Relaxed point defects in Ca6Sn2O (Fm-3m)

Each is one defect in a periodic cell, named by the atoms that it adds and removes. Nearby atoms may have rearranged, and its site needn't be the most stable one. Unless it was free, the lattice is the bulk crystal's, which may come from another functional.

One interstitial Zn atom (Ca36O6Sn12Zn, charge -4), relaxed in r2SCAN:
55
Lattice="9.8309 -4.9154 4.9154 9.8309 4.9154 -4.9154 4.9154 9.8309 4.9154" pbc="T T T"
Ca 9.575 5.012 -2.546
Sn 12.308 7.34 -2.462
Ca 12.334 4.625 -0.299
Ca 4.838 2.456 -0.054
Ca 14.471 12.337 -0.111
Ca 14.955 2.526 0.022
Ca 7.276 4.886 -0.005
O 14.904 4.945 0.022
Ca 17.257 4.906 0.01
Ca 14.794 7.293 -0.018
Ca 9.861 7.371 0.02
Ca 12.196 9.76 -0.043
Ca 9.587 2.364 0.106
Ca 9.984 -0.074 2.347
Ca 14.741 4.934 2.337
Ca 19.913 9.754 2.336
Sn 12.335 2.428 2.41
Ca 4.979 4.865 2.423
Sn 7.39 7.329 2.442
Sn 12.285 7.3 2.379
Sn 17.253 7.362 2.435
Ca 9.772 9.844 2.413
Zn 18.536 12.255 2.405
Ca 14.696 -0.068 2.45
Ca 5.13 0.031 2.529
Sn 7.366 2.477 2.477
Sn 17.196 2.497 2.459
Ca 9.845 4.889 2.491
Ca 19.689 4.888 2.493
Ca 14.487 9.699 2.505
Sn 12.11 12.253 2.452
Sn 16.015 12.281 2.457
Ca 17.217 10.132 4.543
Ca 10.006 -2.565 4.847
Ca 9.801 2.523 4.844
O 9.994 4.833 4.827
Ca 12.345 4.824 4.841
Ca 17.281 4.876 4.847
Ca 10.08 7.25 4.829
Ca 22.168 9.916 4.816
Ca 12.37 0.039 4.935
O 14.737 -0.02 4.891
Ca 14.795 2.371 4.889
O 19.654 4.889 4.887
Ca 19.636 7.329 4.927
Ca 14.873 7.433 4.931
O 14.68 9.775 4.921
Ca 12.332 9.752 4.97
Ca 7.442 5.197 5.197
Ca 7.36 9.444 5.233
Sn 12.289 2.402 7.288
Sn 17.239 7.361 7.324
Ca 14.89 4.92 7.432
Sn 12.532 7.343 7.359
O 14.67 4.93 9.773

One interstitial Zn atom (Ca36O6Sn12Zn, charge -3, atomic moments summing to 0.4 μB), relaxed in r2SCAN:
55
Lattice="9.8309 -4.9154 4.9154 9.8309 4.9154 -4.9154 4.9154 9.8309 4.9154" pbc="T T T"
Ca 9.585 5.012 -2.543
Sn 12.308 7.326 -2.466
Ca 12.344 4.64 -0.283
Ca 14.491 12.331 -0.125
Ca 4.836 2.465 -0.048
Ca 14.967 2.545 0.041
Ca 7.277 4.886 0
Ca 17.264 4.923 0.021
O 14.915 4.958 0.032
Ca 14.783 7.3 -0.019
Ca 9.859 7.373 0.021
Ca 12.194 9.764 -0.034
Ca 9.6 2.37 0.103
Ca 14.742 4.951 2.347
Ca 19.911 9.738 2.321
Ca 9.957 -0.073 2.351
Sn 12.339 2.424 2.404
Ca 4.965 4.857 2.418
Sn 12.287 7.306 2.388
Sn 17.257 7.372 2.44
Ca 9.765 9.837 2.404
Sn 16.049 12.277 2.444
Zn 18.551 12.257 2.415
Ca 14.697 -0.059 2.462
Ca 5.139 0.035 2.542
Sn 7.366 2.47 2.471
Sn 17.197 2.493 2.463
Ca 9.845 4.887 2.485
Ca 19.689 4.885 2.492
Sn 7.39 7.333 2.457
Ca 14.506 9.693 2.499
Sn 12.127 12.251 2.451
Ca 17.193 10.096 4.585
Ca 9.973 -2.557 4.849
Ca 9.81 2.517 4.83
O 10.003 4.829 4.82
Ca 12.349 4.822 4.835
Ca 10.079 7.239 4.827
Ca 22.171 9.892 4.829
Ca 12.363 0.027 4.924
O 14.736 -0.022 4.895
Ca 14.789 2.374 4.892
Ca 17.276 4.877 4.853
O 19.652 4.888 4.89
Ca 19.629 7.321 4.92
Ca 14.854 7.43 4.935
Ca 12.335 9.767 4.947
O 14.691 9.781 4.916
Ca 7.439 5.168 5.164
Ca 7.337 9.487 5.195
Sn 12.288 2.399 7.291
Sn 17.227 7.367 7.322
Ca 14.869 4.923 7.423
Sn 12.523 7.342 7.359
O 14.68 4.927 9.775

One interstitial Zn atom (Ca36O6Sn12Zn, charge -1, atomic moments summing to 0.4 μB), loosely relaxed in r2SCAN:
55
Lattice="9.8309 -4.9154 4.9154 9.8309 4.9154 -4.9154 4.9154 9.8309 4.9154" pbc="T T T"
Sn 11.428 2.613 -2.592
Ca 9.667 5.042 -2.545
Sn 12.293 7.338 -2.471
Ca 12.355 4.716 -0.129
Ca 17.213 4.998 -0.061
Ca 12.202 9.795 -0.06
Ca 14.579 12.341 -0.136
Ca 9.654 2.402 0.001
Ca 4.891 2.454 -0.007
O 4.91 4.869 -0.013
Ca 7.282 4.914 -0.028
O 14.835 4.951 0.026
Ca 14.734 7.318 -0.021
Ca 9.876 7.386 0.028
O 9.823 9.8 0.002
Ca 15.027 2.549 0.238
Ca 9.972 -0.037 2.325
Ca 19.996 9.513 2.3
Sn 7.373 2.439 2.432
Sn 12.335 2.417 2.401
Ca 4.988 4.86 2.412
Ca 14.808 4.993 2.381
Sn 12.299 7.348 2.417
Sn 17.253 7.373 2.444
Ca 9.816 9.805 2.419
Sn 12.169 12.253 2.449
Ca 14.663 -0.096 2.502
Ca 4.973 -0.007 2.538
Sn 17.219 2.507 2.502
Ca 9.781 4.883 2.466
Ca 19.629 4.892 2.501
Sn 7.384 7.344 2.454
Ca 14.564 9.804 2.471
Zn 18.736 11.939 2.69
Ca 17.236 10.038 4.635
Ca 12.307 4.891 4.744
Ca 9.82 -2.507 4.82
Ca 9.867 2.47 4.777
O 9.941 4.819 4.817
Ca 14.73 2.363 4.888
Ca 17.264 4.847 4.94
Ca 9.938 7.234 4.855
Ca 14.861 7.452 4.898
Ca 7.255 9.745 4.942
O 14.736 9.824 4.873
Ca 22.152 9.82 4.898
Ca 12.354 -0.063 4.958
Ca 19.593 7.281 4.957
Ca 12.349 9.754 4.966
Ca 7.465 5.038 5.124
Sn 12.323 2.35 7.285
Sn 12.4 7.377 7.318
Sn 17.199 7.36 7.332
Ca 14.718 4.949 7.377
O 14.658 4.962 9.744

One interstitial Zn atom (Ca36O6Sn12Zn, charge +1, atomic moments summing to 0.3 μB), relaxed in r2SCAN:
55
Lattice="9.8309 -4.9154 4.9154 9.8309 4.9154 -4.9154 4.9154 9.8309 4.9154" pbc="T T T"
Ca 9.765 5.013 -2.566
Sn 11.989 2.65 -2.537
Sn 12.267 7.363 -2.47
Ca 7.287 4.912 -0.087
Ca 17.15 4.945 -0.122
Ca 12.218 9.804 -0.095
Ca 17.167 0.049 -0.046
Ca 9.761 2.417 -0.044
Ca 4.908 2.475 0.008
Ca 12.321 4.917 0.033
O 14.748 4.972 0.044
Ca 14.747 7.347 -0.025
Ca 9.83 7.418 0
O 9.811 9.807 -0.001
Ca 14.682 12.36 -0.025
Ca 7.413 -0.023 0.064
Ca 14.823 2.627 0.445
Ca 19.896 9.164 2.207
Ca 10.008 -0.025 2.292
Sn 7.343 2.443 2.41
Sn 12.288 2.428 2.418
Ca 5.018 4.908 2.4
Ca 14.83 5.085 2.423
Sn 17.214 7.344 2.435
Sn 12.278 7.372 2.427
Ca 9.874 9.8 2.409
Sn 12.24 12.287 2.434
Ca 14.617 -0.113 2.536
Ca 4.827 0.055 2.517
Sn 17.213 2.477 2.483
Ca 9.714 4.898 2.452
Ca 19.578 4.913 2.489
Sn 7.367 7.354 2.458
Ca 14.586 9.828 2.478
Zn 19.32 11.706 2.791
Ca 9.824 2.406 4.626
Ca 17.25 9.974 4.597
Ca 12.249 4.906 4.726
Ca 9.777 -2.497 4.839
O 9.862 4.782 4.807
Ca 9.851 7.273 4.807
Ca 7.264 9.843 4.836
O 14.753 9.84 4.849
O 14.732 -0.031 4.894
Ca 14.713 2.376 4.857
Ca 14.809 7.46 4.896
Ca 12.332 -0.059 5.008
Ca 7.459 4.927 5.048
Ca 17.235 4.854 4.981
Ca 19.602 7.238 5.004
Sn 12.399 2.311 7.349
Sn 17.168 7.349 7.339
Sn 12.219 7.371 7.329
Ca 14.642 4.889 7.379
O 14.652 4.953 9.765

One interstitial Al atom (AlCa36O6Sn12, charge +3), loosely relaxed in r2SCAN:
55
Lattice="9.8309 -4.9154 4.9154 9.8309 4.9154 -4.9154 4.9154 9.8309 4.9154" pbc="T T T"
Ca 10.576 4.893 -2.741
Sn 12.351 7.406 -2.407
Al 7.928 4.837 -1.89
Ca 9.707 2.436 -0.108
Ca 9.72 7.326 -0.112
O 9.814 0.016 -0.018
Ca 12.226 0.05 0.011
Ca 14.788 2.478 -0.023
O 14.765 4.885 0.026
Ca 17.172 4.91 -0.029
Ca 14.795 7.291 0.005
O 9.816 9.758 -0.012
Ca 14.818 12.342 -0.006
Ca 4.932 2.531 0.052
Ca 12.436 4.88 0.094
Ca 12.192 9.734 0.054
O 4.808 4.909 0.167
Ca 7.087 4.913 0.76
Ca 9.832 0.051 2.389
Sn 17.166 2.453 2.419
Ca 14.748 4.93 2.434
Sn 12.269 7.33 2.447
Ca 9.864 9.728 2.362
Ca 19.648 9.784 2.429
Sn 12.241 12.169 2.418
Sn 7.409 -2.468 2.479
Ca 4.913 -0.02 2.521
Sn 7.38 2.373 2.533
Sn 12.287 2.471 2.457
Ca 19.696 4.921 2.527
Ca 4.6 4.955 2.538
Sn 17.206 7.325 2.474
Sn 7.426 7.407 2.512
Ca 14.789 9.759 2.513
Sn 17.279 12.196 2.479
Ca 14.634 0 2.552
Ca 9.953 4.894 2.617
Ca 7.459 9.877 4.622
O 5.081 9.821 4.817
Ca 22.225 9.804 4.832
Ca 9.865 -2.54 4.851
Ca 12.286 -0.024 4.916
Ca 7.429 4.876 4.893
O 9.846 4.894 4.946
Ca 17.269 4.919 4.936
Ca 19.628 7.31 4.906
Ca 14.789 7.434 4.946
Ca 14.697 2.372 4.955
Ca 9.841 2.499 4.97
Ca 12.257 4.925 4.998
Ca 9.826 7.288 4.973
Ca 12.338 9.747 4.95
Sn 17.238 7.397 7.34
Sn 12.258 2.468 7.411
Ca 14.785 4.894 7.391

One interstitial Al atom (AlCa36O6Sn12, charge +1, atomic moments summing to 0.7 μB), relaxed in r2SCAN:
55
Lattice="9.8309 -4.9154 4.9154 9.8309 4.9154 -4.9154 4.9154 9.8309 4.9154" pbc="T T T"
Sn 11.908 2.63 -2.616
Ca 9.746 4.986 -2.572
Sn 12.269 7.348 -2.475
Ca 17.143 0.09 -0.075
Ca 7.289 4.897 -0.068
Ca 17.157 4.951 -0.093
Ca 12.215 9.786 -0.081
Ca 14.622 12.365 -0.075
Ca 7.415 -0.024 0.027
Ca 9.748 2.408 -0.045
Ca 4.89 2.462 0.016
O 4.9 4.87 -0.02
Ca 12.342 4.858 -0.012
Ca 9.849 7.4 -0.002
Ca 14.748 7.356 -0.03
O 9.817 9.8 -0.004
O 14.773 5 0.089
Ca 14.859 2.684 0.613
Ca 19.876 9.164 2.171
Ca 9.977 -0.029 2.294
Sn 7.346 2.43 2.405
Sn 12.271 2.408 2.433
Ca 5.001 4.894 2.395
Ca 9.737 4.886 2.434
Ca 14.817 5.167 2.449
Sn 7.364 7.348 2.446
Sn 12.28 7.37 2.423
Sn 17.222 7.358 2.444
Ca 9.859 9.791 2.408
Sn 12.232 12.276 2.432
Ca 14.636 -0.151 2.55
Ca 4.859 0.063 2.524
Sn 17.265 2.468 2.523
Ca 19.594 4.913 2.49
Ca 14.616 9.835 2.466
Al 19.299 11.767 2.897
Ca 9.809 2.406 4.62
Ca 17.28 10.013 4.636
Ca 12.255 4.89 4.725
O 9.873 4.767 4.773
Ca 9.864 7.258 4.786
Ca 7.252 9.813 4.836
O 14.747 9.847 4.849
Ca 9.792 -2.501 4.854
Ca 14.724 2.37 4.854
Ca 14.836 7.482 4.892
Ca 12.327 -0.053 4.993
Ca 17.243 4.841 4.972
Ca 7.453 4.969 5.038
Ca 19.611 7.229 4.996
Sn 12.385 2.313 7.33
Sn 12.226 7.378 7.296
Sn 17.165 7.35 7.338
Ca 14.646 4.904 7.365
O 14.628 4.961 9.743

One interstitial Al atom (AlCa36O6Sn12, charge -1, atomic moments summing to 0.7 μB), loosely relaxed in r2SCAN:
55
Lattice="9.8309 -4.9154 4.9154 9.8309 4.9154 -4.9154 4.9154 9.8309 4.9154" pbc="T T T"
Ca 9.964 5.172 -2.549
Sn 12.345 7.372 -2.478
Sn 12.277 2.469 -2.436
Al 7.292 3.836 -2.312
Ca 9.589 2.42 -0.259
Ca 5.213 2.604 -0.246
Ca 17.301 0.227 -0.085
Ca 14.766 2.578 -0.079
Ca 12.258 9.561 -0.11
Ca 2.456 0.048 0.009
Ca 12.34 4.868 0.021
O 14.762 4.926 -0.022
Ca 17.19 4.924 0.006
Ca 14.799 7.27 -0.027
Ca 9.812 7.42 -0.018
O 9.833 9.755 0.004
Ca 12.26 0.042 0.054
Ca 7.264 5.243 0.213
Ca 14.596 12.337 0.25
Ca 9.894 0.146 2.393
Sn 7.393 2.478 2.433
Ca 4.897 4.931 2.445
Ca 14.757 4.928 2.424
Ca 9.801 9.607 2.423
Sn 12.452 11.16 2.363
Sn 7.41 -2.436 2.485
Sn 12.374 -2.422 2.491
Ca 4.933 0.099 2.469
Sn 12.262 2.532 2.496
Sn 17.222 2.625 2.457
Ca 9.876 4.869 2.527
Sn 12.281 7.213 2.48
Sn 17.279 7.343 2.467
Ca 19.615 9.738 2.455
Ca 14.606 0.379 2.592
Ca 19.648 5.002 2.553
Sn 7.371 7.4 2.559
Ca 14.926 9.521 2.555
Ca 9.911 -2.417 4.842
O 9.896 -4.784 4.906
Ca 9.872 2.529 4.941
Ca 7.418 4.918 4.891
Ca 17.314 4.957 4.904
Ca 12.37 -0.009 5.007
O 14.681 0.196 5.027
O 9.827 4.905 4.962
Ca 12.235 4.99 4.972
Ca 9.777 7.277 4.999
Ca 12.388 9.578 4.998
O 14.823 9.73 4.97
Ca 14.66 2.531 5.056
Ca 14.865 7.378 5.079
Ca 19.924 7.323 5.227
Sn 12.28 2.509 7.454
Ca 14.837 4.864 7.508

One interstitial Al atom (AlCa36O6Sn12, charge -3), relaxed in r2SCAN:
55
Lattice="9.8309 -4.9154 4.9154 9.8309 4.9154 -4.9154 4.9154 9.8309 4.9154" pbc="T T T"
Ca 9.551 5.007 -2.549
Sn 12.306 7.328 -2.466
Ca 12.355 4.593 -0.331
Ca 4.832 2.46 -0.065
Ca 14.467 12.334 -0.139
Ca 7.269 4.892 0.016
Ca 17.271 4.933 0.038
O 14.935 4.961 0.035
Ca 14.785 7.302 -0.009
Ca 9.874 7.365 0.02
Ca 12.186 9.765 -0.023
Ca 9.566 2.361 0.104
Ca 15.005 2.54 0.085
Ca 9.961 -0.077 2.346
Ca 14.728 4.957 2.343
Ca 19.923 9.697 2.328
Sn 12.337 2.424 2.402
Ca 4.96 4.85 2.422
Sn 12.295 7.299 2.372
Sn 17.255 7.38 2.443
Ca 9.747 9.849 2.408
Sn 12.095 12.25 2.449
Sn 15.949 12.263 2.437
Al 18.522 12.276 2.422
Ca 14.697 -0.069 2.456
Ca 5.187 0.089 2.539
Sn 7.38 2.493 2.483
Sn 17.212 2.501 2.478
Ca 9.868 4.873 2.478
Ca 19.704 4.889 2.495
Sn 7.391 7.332 2.457
Ca 14.487 9.675 2.506
Ca 17.217 10.148 4.55
Ca 9.813 2.523 4.826
O 10.015 4.831 4.819
Ca 12.355 4.83 4.848
Ca 17.279 4.868 4.835
Ca 10.099 7.242 4.775
Ca 22.169 9.896 4.802
Ca 9.988 -2.563 4.853
Ca 12.364 0.031 4.914
O 14.734 -0.021 4.896
Ca 14.788 2.372 4.892
O 19.65 4.887 4.889
Ca 19.614 7.328 4.935
Ca 14.878 7.435 4.944
Ca 12.327 9.747 4.945
O 14.67 9.775 4.922
Ca 7.443 5.2 5.192
Ca 7.364 9.443 5.255
Sn 12.297 2.387 7.281
Sn 17.229 7.37 7.326
Ca 14.903 4.928 7.43
Sn 12.507 7.34 7.357
O 14.663 4.932 9.768

One interstitial Al atom (AlCa36O6Sn12, charge -2, atomic moments summing to 0.3 μB), relaxed in r2SCAN:
55
Lattice="9.8309 -4.9154 4.9154 9.8309 4.9154 -4.9154 4.9154 9.8309 4.9154" pbc="T T T"
Ca 9.557 5.008 -2.541
Sn 12.306 7.318 -2.47
Ca 12.358 4.617 -0.315
Ca 4.833 2.471 -0.053
Ca 14.472 12.324 -0.14
Ca 7.269 4.893 0.019
O 14.936 4.972 0.046
Ca 14.78 7.311 -0.004
Ca 9.868 7.362 0.022
Ca 12.185 9.762 -0.025
Ca 9.579 2.368 0.101
Ca 15.013 2.567 0.106
Ca 17.276 4.946 0.051
Ca 19.93 9.678 2.3
Ca 9.941 -0.077 2.354
Sn 12.343 2.42 2.391
Ca 4.954 4.846 2.421
Ca 14.731 4.974 2.355
Sn 12.296 7.306 2.38
Sn 17.258 7.391 2.449
Ca 9.749 9.838 2.395
Sn 15.989 12.266 2.433
Al 18.544 12.28 2.419
Ca 14.7 -0.059 2.47
Sn 7.381 2.485 2.475
Sn 17.211 2.499 2.481
Ca 9.864 4.87 2.469
Ca 19.703 4.886 2.491
Sn 7.39 7.338 2.466
Ca 14.494 9.68 2.499
Sn 12.113 12.25 2.451
Ca 5.195 0.104 2.565
Ca 17.184 10.097 4.601
Ca 9.816 2.511 4.81
O 10.021 4.819 4.808
Ca 12.362 4.817 4.834
Ca 17.274 4.869 4.844
Ca 10.109 7.216 4.761
Ca 22.175 9.89 4.809
Ca 9.962 -2.555 4.856
Ca 12.359 0.024 4.914
O 14.732 -0.022 4.899
Ca 14.787 2.373 4.892
O 19.648 4.882 4.888
Ca 19.616 7.311 4.926
Ca 14.856 7.427 4.945
Ca 12.336 9.756 4.94
O 14.68 9.779 4.918
Ca 7.448 5.183 5.166
Ca 7.328 9.497 5.202
Sn 12.295 2.388 7.285
Sn 17.219 7.37 7.327
Ca 14.877 4.927 7.421
Sn 12.497 7.341 7.355
O 14.67 4.924 9.774

One interstitial Al atom (AlCa36O6Sn12, atomic moments summing to 0.3 μB), relaxed in r2SCAN:
55
Lattice="9.8309 -4.9154 4.9154 9.8309 4.9154 -4.9154 4.9154 9.8309 4.9154" pbc="T T T"
Sn 11.752 2.759 -2.476
Ca 9.714 5.058 -2.545
Sn 12.271 7.36 -2.466
Ca 7.273 4.889 -0.094
Ca 17.167 4.912 -0.131
Ca 12.221 9.769 -0.092
Ca 17.155 0.094 -0.04
Ca 9.728 2.419 -0.012
Ca 4.873 2.47 0.033
O 4.902 4.878 -0.009
Ca 12.31 4.895 0.012
Ca 9.814 7.421 0.027
Ca 14.82 7.361 -0.018
O 9.815 9.812 0.006
Ca 14.62 12.379 -0.028
Ca 7.406 -0.025 0.07
O 14.78 4.991 0.057
Ca 14.832 2.644 0.451
Ca 20.006 9.16 2.14
Ca 10.023 -0.049 2.282
Sn 7.333 2.407 2.387
Sn 12.293 2.388 2.408
Ca 5.074 4.908 2.439
Ca 9.667 4.881 2.435
Ca 14.861 5.099 2.41
Sn 17.25 7.35 2.441
Sn 12.308 7.37 2.4
Ca 9.864 9.812 2.418
Sn 12.209 12.285 2.443
Ca 14.607 -0.13 2.544
Ca 4.824 0.029 2.539
Sn 17.216 2.496 2.496
Ca 19.581 4.911 2.494
Sn 7.373 7.366 2.471
Ca 14.574 9.856 2.481
Al 19.125 11.673 2.693
Ca 9.77 2.398 4.589
Ca 12.281 4.842 4.642
Ca 17.278 9.996 4.582
O 9.947 4.696 4.713
Ca 9.82 -2.496 4.843
Ca 9.963 7.232 4.752
Ca 14.742 2.368 4.869
Ca 14.805 7.469 4.873
Ca 7.251 9.775 4.869
O 14.733 9.835 4.851
Ca 12.339 -0.029 5.03
Ca 17.24 4.871 4.983
Ca 19.626 7.244 4.992
Ca 7.545 5.115 5.25
Sn 17.171 7.334 7.342
Sn 12.212 7.357 7.319
Sn 12.437 2.276 7.361
Ca 14.626 4.905 7.376
O 14.63 4.977 9.756

One interstitial Al atom (AlCa36O6Sn12, charge +2, atomic moments summing to 0.3 μB), relaxed in r2SCAN:
55
Lattice="9.8309 -4.9154 4.9154 9.8309 4.9154 -4.9154 4.9154 9.8309 4.9154" pbc="T T T"
Ca 10.48 4.89 -2.711
Sn 12.335 7.376 -2.419
Al 7.816 4.828 -1.828
Ca 9.662 2.479 -0.11
Ca 9.685 7.287 -0.112
O 9.82 0.022 -0.021
Ca 12.22 0.072 -0.009
Ca 4.982 2.541 0.012
Ca 14.798 2.486 -0.03
O 14.77 4.892 0.017
Ca 17.178 4.907 -0.044
Ca 14.805 7.289 0.02
O 9.809 9.747 -0.017
Ca 12.177 9.704 0.045
Ca 14.802 12.33 -0.021
Ca 12.433 4.882 0.096
O 4.806 4.907 0.191
Ca 7.093 4.924 0.836
Ca 9.85 0.06 2.379
Sn 17.18 2.476 2.359
Ca 14.767 4.911 2.434
Ca 9.869 9.735 2.364
Ca 19.658 9.79 2.427
Sn 12.257 12.137 2.35
Ca 4.91 -0.003 2.515
Ca 14.618 0.011 2.536
Sn 7.392 2.361 2.541
Sn 12.317 2.467 2.475
Ca 4.575 4.924 2.54
Ca 19.683 4.895 2.522
Sn 12.294 7.334 2.46
Sn 17.216 7.328 2.472
Sn 7.435 7.433 2.542
Ca 14.773 9.783 2.504
Sn 17.266 12.22 2.462
Ca 10 4.891 2.616
Ca 7.452 9.885 4.679
Ca 9.856 -2.531 4.844
O 5.057 9.823 4.828
Ca 12.293 -0.024 4.919
Ca 14.729 2.362 4.95
Ca 7.438 4.882 4.888
O 9.861 4.894 4.95
Ca 17.274 4.915 4.936
Ca 19.643 7.309 4.901
Ca 14.796 7.435 4.935
Ca 12.349 9.745 4.946
Ca 22.228 9.811 4.856
Ca 9.851 2.496 4.974
Ca 12.277 4.919 5.006
Ca 9.843 7.293 4.97
Sn 17.242 7.396 7.343
Sn 12.261 2.464 7.401
Ca 14.792 4.895 7.397
Sn 12.332 7.361 7.383
